Relaxed structures from a DFT study of CoCp2 adsorbed on Al/Co-terminated CoAl(110)

They can include metastable forms and reference structures, such as a clean host or a free molecule. Learned potentials proposed many of the starting structures, and made any amorphous part.

A slab (Al56C10Co57H10), relaxed in rev-vdW-DF2 with the first 56 atoms held:
133
Lattice="13.9062 0 0 -4.6354 11.472 0 0 0 25" pbc="T T F"
Al 0 0 6
Al 6.953 0 6
Co 4.635 0.819 6
Co 11.589 0.819 6
Al 2.318 1.639 6
Al 9.271 1.639 6
Co 0 2.458 6
Co 6.953 2.458 6
Al 4.635 3.278 6
Al 11.589 3.278 6
Co 2.318 4.097 6
Co 9.271 4.097 6
Al 0 4.917 6
Al 6.953 4.917 6
Co -2.318 5.736 6
Co 4.635 5.736 6
Al 2.318 6.555 6
Al 9.271 6.555 6
Co 0 7.375 6
Co 6.953 7.375 6
Al -2.318 8.194 6
Al 4.635 8.194 6
Co 2.318 9.014 6
Co 9.271 9.014 6
Al 0 9.833 6
Al 6.953 9.833 6
Co -2.318 10.653 6
Co 4.635 10.653 6
Al 3.477 0 8.007
Al 10.43 0 8.007
Co 1.159 0.819 8.007
Co 8.112 0.819 8.007
Al 5.794 1.639 8.007
Al 12.747 1.639 8.007
Co 3.477 2.458 8.007
Co 10.43 2.458 8.007
Al 1.159 3.278 8.007
Al 8.112 3.278 8.007
Co -1.159 4.097 8.007
Co 5.794 4.097 8.007
Al 3.477 4.917 8.007
Al 10.43 4.917 8.007
Co 1.159 5.736 8.007
Co 8.112 5.736 8.007
Al -1.159 6.555 8.007
Al 5.794 6.555 8.007
Co 3.477 7.375 8.007
Co 10.43 7.375 8.007
Al 1.159 8.194 8.007
Al 8.112 8.194 8.007
Co -1.159 9.014 8.007
Co 5.794 9.014 8.007
Al -3.477 9.833 8.007
Al 3.477 9.833 8.007
Co 1.159 10.653 8.007
Co 8.112 10.653 8.007
Al 0.007 0 10.009
Co 4.636 0.817 9.99
Co 11.586 0.839 9.996
Al 2.318 1.639 10.018
Al 9.273 1.636 10.034
Co 6.962 2.441 10.004
Co 0 2.462 9.989
Al 4.63 3.278 10.009
Al 11.591 3.282 10.04
Co 2.315 4.095 9.994
Co 9.284 4.084 10.004
Al 0.001 4.919 10.012
Al 6.945 4.927 10.009
Co -2.316 5.736 9.99
Co 4.629 5.736 9.994
Al 2.315 6.554 10.02
Al 9.272 6.561 10.009
Co -0.001 7.375 9.992
Co 6.952 7.376 9.994
Al -2.316 8.196 10.02
Al 4.633 8.188 10.009
Co 2.313 9.014 9.989
Co 9.276 9.015 9.996
Al -0.002 9.833 10.011
Al 6.961 9.823 10.01
Co -2.315 10.655 9.995
Co 4.618 10.662 9.996
Al 2.313 11.47 10.04
Co 1.158 0.813 11.942
Co 3.478 2.468 11.94
Co -1.137 4.119 11.947
Co 5.77 4.101 11.93
Co 1.147 5.728 11.941
Co 8.116 5.76 11.93
Co 3.481 7.371 11.943
Co 10.42 7.379 11.942
Co -1.148 9.023 11.941
Co 5.782 8.988 11.934
Co 1.133 10.637 11.947
Co 8.142 10.655 11.934
Al 8.058 3.355 12.032
Al 5.852 11.391 11.996
Al 3.467 0.008 12.134
Co 8.137 0.848 12.063
Al 5.77 1.641 12.091
Al 12.775 1.641 12.083
Co 10.396 2.444 12.065
Al 1.168 3.272 12.133
Al 3.464 4.923 12.137
Al 10.435 4.942 12.095
Al 5.795 6.546 12.142
Al -1.163 6.573 12.132
Al 1.159 8.179 12.132
Al 8.106 8.207 12.141
Al -3.464 9.828 12.139
Al 3.466 9.806 12.084
H 8.43 0.407 13.644
H 10.71 2.011 13.651
C 8.436 1.545 13.982
C 9.641 2.387 13.992
C 7.664 1.899 15.151
C 9.564 3.224 15.165
H 5.297 10.064 15.154
H 12.059 0.232 15.359
H 6.706 1.458 15.42
H 10.305 3.97 15.447
Co 9.485 1.304 15.841
C 8.329 2.962 15.837
C 5.452 10.803 15.94
C 11.216 0.202 16.049
H 7.967 3.473 16.726
C 4.553 11.109 17.01
C 11.016 1.045 17.188
H 3.59 10.637 17.186
H 11.688 1.831 17.524
C 9.765 0.692 17.787
H 9.318 1.162 18.659

A slab (Al56C10Co57H10), relaxed in rev-vdW-DF2 with the first 56 atoms held:
133
Lattice="13.9062 0 0 -4.6354 11.472 0 0 0 25" pbc="T T F"
Al 0 0 6
Al 6.953 0 6
Co 4.635 0.819 6
Co 11.589 0.819 6
Al 2.318 1.639 6
Al 9.271 1.639 6
Co 0 2.458 6
Co 6.953 2.458 6
Al 4.635 3.278 6
Al 11.589 3.278 6
Co 2.318 4.097 6
Co 9.271 4.097 6
Al 0 4.917 6
Al 6.953 4.917 6
Co -2.318 5.736 6
Co 4.635 5.736 6
Al 2.318 6.555 6
Al 9.271 6.555 6
Co 0 7.375 6
Co 6.953 7.375 6
Al -2.318 8.194 6
Al 4.635 8.194 6
Co 2.318 9.014 6
Co 9.271 9.014 6
Al 0 9.833 6
Al 6.953 9.833 6
Co -2.318 10.653 6
Co 4.635 10.653 6
Al 3.477 0 8.007
Al 10.43 0 8.007
Co 1.159 0.819 8.007
Co 8.112 0.819 8.007
Al 5.794 1.639 8.007
Al 12.747 1.639 8.007
Co 3.477 2.458 8.007
Co 10.43 2.458 8.007
Al 1.159 3.278 8.007
Al 8.112 3.278 8.007
Co -1.159 4.097 8.007
Co 5.794 4.097 8.007
Al 3.477 4.917 8.007
Al 10.43 4.917 8.007
Co 1.159 5.736 8.007
Co 8.112 5.736 8.007
Al -1.159 6.555 8.007
Al 5.794 6.555 8.007
Co 3.477 7.375 8.007
Co 10.43 7.375 8.007
Al 1.159 8.194 8.007
Al 8.112 8.194 8.007
Co -1.159 9.014 8.007
Co 5.794 9.014 8.007
Al -3.477 9.833 8.007
Al 3.477 9.833 8.007
Co 1.159 10.653 8.007
Co 8.112 10.653 8.007
Al 0.002 -0.001 10.015
Al 6.951 0 10.015
Co 4.635 0.82 9.995
Co 11.591 0.821 9.986
Al 2.317 1.638 10.018
Al 9.27 1.641 10.013
Co 0 2.458 9.993
Co 6.952 2.459 9.993
Al 4.635 3.278 10.017
Al 11.589 3.28 10.015
Co 2.317 4.097 9.995
Co 9.271 4.098 9.993
Al -0.001 4.916 10.018
Al 6.953 4.917 10.017
Co -2.318 5.736 9.995
Co 4.635 5.736 9.995
Al 2.318 6.556 10.018
Al 9.271 6.555 10.017
Co 0.001 7.375 9.995
Co 6.953 7.374 9.993
Al -2.317 8.194 10.017
Al 4.635 8.193 10.016
Co 2.318 9.014 9.993
Co 9.272 9.013 9.994
Al 0.001 9.834 10.018
Al 6.954 9.831 10.013
Co -2.317 10.652 9.995
Co 4.633 10.651 9.986
Co 1.157 0.816 11.944
Co 8.11 0.819 11.938
Co 3.476 2.459 11.942
Co 10.431 2.459 11.939
Co -1.162 4.095 11.944
Co 5.795 4.099 11.941
Co 1.159 5.736 11.942
Co 8.112 5.736 11.941
Co 3.48 7.377 11.944
Co 10.429 7.373 11.941
Co -1.158 9.013 11.942
Co 5.793 9.013 11.938
Co 1.161 10.656 11.944
Co 8.114 10.653 11.938
Al 3.477 0 12.131
Al 10.43 0 12.08
Al 5.795 1.641 12.131
Al 12.748 1.638 12.118
Al 1.157 3.276 12.13
Al 8.112 3.278 12.127
Al 3.477 4.918 12.13
Al 10.428 4.916 12.132
Al -1.16 6.554 12.13
Al 5.796 6.557 12.132
Al 1.161 8.196 12.13
Al 8.111 8.194 12.127
Al -3.477 9.831 12.132
Al 3.477 9.834 12.119
H 8.414 0.559 14.668
H 10.62 2.093 14.651
H 5.621 9.403 14.668
H 7.827 10.937 14.67
C 10.085 1.769 15.548
C 8.913 0.954 15.557
C 6.157 9.734 15.562
C 7.33 10.549 15.563
Co 10.439 0.02 16.567
C 8.549 0.716 16.919
C 10.45 2.037 16.904
C 5.794 9.477 16.921
C 7.695 10.798 16.922
H 11.317 2.608 17.227
H 4.927 8.91 17.25
H 7.716 0.105 17.256
H 8.529 11.412 17.253
C 9.501 1.385 17.755
C 6.745 10.136 17.765
H 9.519 1.372 18.842
H 6.728 10.159 18.852

A slab (Al56C10Co57H10), relaxed in rev-vdW-DF2 with the first 56 atoms held:
133
Lattice="13.9062 0 0 -4.6354 11.472 0 0 0 25" pbc="T T F"
Al 0 0 6
Al 6.953 0 6
Co 4.635 0.819 6
Co 11.589 0.819 6
Al 2.318 1.639 6
Al 9.271 1.639 6
Co 0 2.458 6
Co 6.953 2.458 6
Al 4.635 3.278 6
Al 11.589 3.278 6
Co 2.318 4.097 6
Co 9.271 4.097 6
Al 0 4.917 6
Al 6.953 4.917 6
Co -2.318 5.736 6
Co 4.635 5.736 6
Al 2.318 6.555 6
Al 9.271 6.555 6
Co 0 7.375 6
Co 6.953 7.375 6
Al -2.318 8.194 6
Al 4.635 8.194 6
Co 2.318 9.014 6
Co 9.271 9.014 6
Al 0 9.833 6
Al 6.953 9.833 6
Co -2.318 10.653 6
Co 4.635 10.653 6
Al 3.477 0 8.007
Al 10.43 0 8.007
Co 1.159 0.819 8.007
Co 8.112 0.819 8.007
Al 5.794 1.639 8.007
Al 12.747 1.639 8.007
Co 3.477 2.458 8.007
Co 10.43 2.458 8.007
Al 1.159 3.278 8.007
Al 8.112 3.278 8.007
Co -1.159 4.097 8.007
Co 5.794 4.097 8.007
Al 3.477 4.917 8.007
Al 10.43 4.917 8.007
Co 1.159 5.736 8.007
Co 8.112 5.736 8.007
Al -1.159 6.555 8.007
Al 5.794 6.555 8.007
Co 3.477 7.375 8.007
Co 10.43 7.375 8.007
Al 1.159 8.194 8.007
Al 8.112 8.194 8.007
Co -1.159 9.014 8.007
Co 5.794 9.014 8.007
Al -3.477 9.833 8.007
Al 3.477 9.833 8.007
Co 1.159 10.653 8.007
Co 8.112 10.653 8.007
Al 0.009 0.001 10.006
Al 6.96 0.004 10.046
Co 4.641 0.818 9.995
Co 11.583 0.831 10.002
Al 2.318 1.639 10.021
Al 9.274 1.647 10.024
Co 6.955 2.443 9.992
Co -0.006 2.459 9.993
Al 4.628 3.277 10.008
Co 2.312 4.095 9.995
Co 9.279 4.093 9.992
Al -0.004 4.914 10.013
Al 6.939 4.931 10.007
Co -2.316 5.731 9.989
Co 4.627 5.735 9.995
Al 2.313 6.555 10.021
Al 9.273 6.564 10.005
Co 0 7.375 9.993
Co 6.953 7.375 9.991
Al -2.313 8.195 10.021
Al 4.632 8.188 10.004
Co 2.317 9.018 9.991
Co 9.281 9.014 9.993
Al 0.004 9.835 10.013
Al 6.966 9.819 10.007
Co -2.312 10.654 9.994
Co 4.628 10.665 10.001
Al 11.58 3.27 10.056
Co 1.156 0.808 11.941
Co 3.485 2.467 11.943
Co 5.752 4.101 11.932
Co 1.139 5.725 11.941
Co 8.127 5.768 11.927
Co 3.487 7.377 11.941
Co 10.42 7.372 11.942
Co -1.14 9.025 11.942
Co 5.777 8.983 11.924
Co 8.152 10.653 11.926
Al 8.031 3.372 11.986
Co -1.146 4.106 11.954
Co 1.149 10.643 11.951
Al 5.868 11.384 12.016
Al 3.473 0.01 12.133
Co 8.19 0.882 12.069
Al 5.793 1.64 12.113
Al 12.762 1.639 12.105
Co 10.365 2.395 12.119
Al 1.166 3.265 12.134
Al 3.456 4.927 12.138
Al 10.436 4.928 12.079
Al 5.8 6.542 12.139
Al -1.166 6.569 12.131
Al 1.166 8.18 12.13
Al 8.106 8.21 12.134
Al -3.457 9.823 12.137
Al 3.47 9.825 12.091
H 8.219 1.09 13.722
C 9.416 1.234 13.711
C 9.916 2.554 14.233
H 9.323 3.469 14.278
C 10.119 0.253 14.602
H 5.306 10.649 14.587
C 10.984 2.313 15.182
C 11.156 0.907 15.336
H 11.588 3.091 15.644
H 11.919 0.411 15.932
H 6.618 0.758 15.852
Co 9.344 1.473 15.991
H 7.249 3.348 16.312
C 7.389 1.116 16.532
C 7.722 2.486 16.779
C 8.282 0.303 17.298
H 3.668 10.688 17.307
C 8.817 2.52 17.697
C 9.163 1.171 18.022
H 9.315 3.414 18.064
H 9.971 0.856 18.677

A slab (Al56C10Co57H10), relaxed in rev-vdW-DF2 with the first 56 atoms held:
133
Lattice="13.9062 0 0 -4.6354 11.472 0 0 0 25" pbc="T T F"
Al 0 0 6
Al 6.953 0 6
Co 4.635 0.819 6
Co 11.589 0.819 6
Al 2.318 1.639 6
Al 9.271 1.639 6
Co 0 2.458 6
Co 6.953 2.458 6
Al 4.635 3.278 6
Al 11.589 3.278 6
Co 2.318 4.097 6
Co 9.271 4.097 6
Al 0 4.917 6
Al 6.953 4.917 6
Co -2.318 5.736 6
Co 4.635 5.736 6
Al 2.318 6.555 6
Al 9.271 6.555 6
Co 0 7.375 6
Co 6.953 7.375 6
Al -2.318 8.194 6
Al 4.635 8.194 6
Co 2.318 9.014 6
Co 9.271 9.014 6
Al 0 9.833 6
Al 6.953 9.833 6
Co -2.318 10.653 6
Co 4.635 10.653 6
Al 3.477 0 8.007
Al 10.43 0 8.007
Co 1.159 0.819 8.007
Co 8.112 0.819 8.007
Al 5.794 1.639 8.007
Al 12.747 1.639 8.007
Co 3.477 2.458 8.007
Co 10.43 2.458 8.007
Al 1.159 3.278 8.007
Al 8.112 3.278 8.007
Co -1.159 4.097 8.007
Co 5.794 4.097 8.007
Al 3.477 4.917 8.007
Al 10.43 4.917 8.007
Co 1.159 5.736 8.007
Co 8.112 5.736 8.007
Al -1.159 6.555 8.007
Al 5.794 6.555 8.007
Co 3.477 7.375 8.007
Co 10.43 7.375 8.007
Al 1.159 8.194 8.007
Al 8.112 8.194 8.007
Co -1.159 9.014 8.007
Co 5.794 9.014 8.007
Al -3.477 9.833 8.007
Al 3.477 9.833 8.007
Co 1.159 10.653 8.007
Co 8.112 10.653 8.007
Al 6.954 0 10.017
Co 4.637 0.818 9.993
Co 11.589 0.819 9.993
Al 2.32 1.636 10.016
Al 9.271 1.639 10.018
Co -0.002 2.457 9.986
Co 6.954 2.458 9.995
Al 4.637 3.276 10.018
Al 11.587 3.278 10.017
Co 2.319 4.098 9.987
Co 9.271 4.097 9.996
Al -0.002 4.92 10.015
Al 6.953 4.916 10.018
Co 4.636 5.736 9.99
Co 11.587 5.736 9.994
Al 2.317 6.558 10.017
Al 9.27 6.555 10.018
Co -0.001 7.376 9.994
Co 6.953 7.375 9.995
Al -2.318 8.194 10.017
Al 4.635 8.194 10.018
Co 2.318 9.014 9.995
Co 9.271 9.014 9.995
Al 0 9.833 10.017
Al 6.953 9.833 10.018
Co -2.318 10.652 9.994
Co 4.636 10.652 9.995
Al -4.636 11.471 10.017
Co 1.159 0.818 11.941
Co 8.113 0.819 11.941
Co 3.478 2.459 11.947
Co 10.431 2.459 11.943
Co -1.16 4.098 11.942
Co 5.794 4.096 11.944
Co 1.158 5.737 11.944
Co 8.111 5.736 11.942
Co 3.476 7.375 11.944
Co 10.429 7.376 11.941
Co -1.159 9.013 11.942
Co 5.794 9.013 11.942
Co 1.159 10.652 11.942
Co 8.114 10.653 11.943
Al 10.43 0 12.128
Al 5.796 1.637 12.126
Al 12.747 1.638 12.121
Al 1.155 3.276 12.076
Al 8.112 3.277 12.132
Al 3.478 4.919 12.101
Al 10.43 4.917 12.132
Al -1.16 6.556 12.125
Al 5.793 6.554 12.128
Al 1.159 8.194 12.129
Al 8.112 8.195 12.129
Al -3.476 9.834 12.133
Al 3.476 9.833 12.132
Al -1.158 11.47 12.123
H 1.393 1.633 15.025
C 1.674 2.682 15.098
H -0.317 3.742 15.092
C 0.769 3.797 15.136
H 3.918 2.601 15.207
C 3.006 3.192 15.194
C 2.923 4.617 15.315
C 1.544 4.993 15.255
H 1.152 6.005 15.318
H 3.765 5.298 15.425
Co 1.9 3.735 16.85
H 1.252 1.369 18.235
H -0.487 3.443 18.319
C 1.514 2.414 18.375
C 0.594 3.513 18.419
H 3.758 2.366 18.48
C 2.836 2.94 18.505
C 2.732 4.364 18.616
C 1.346 4.716 18.579
H 0.94 5.724 18.621
H 3.565 5.058 18.695
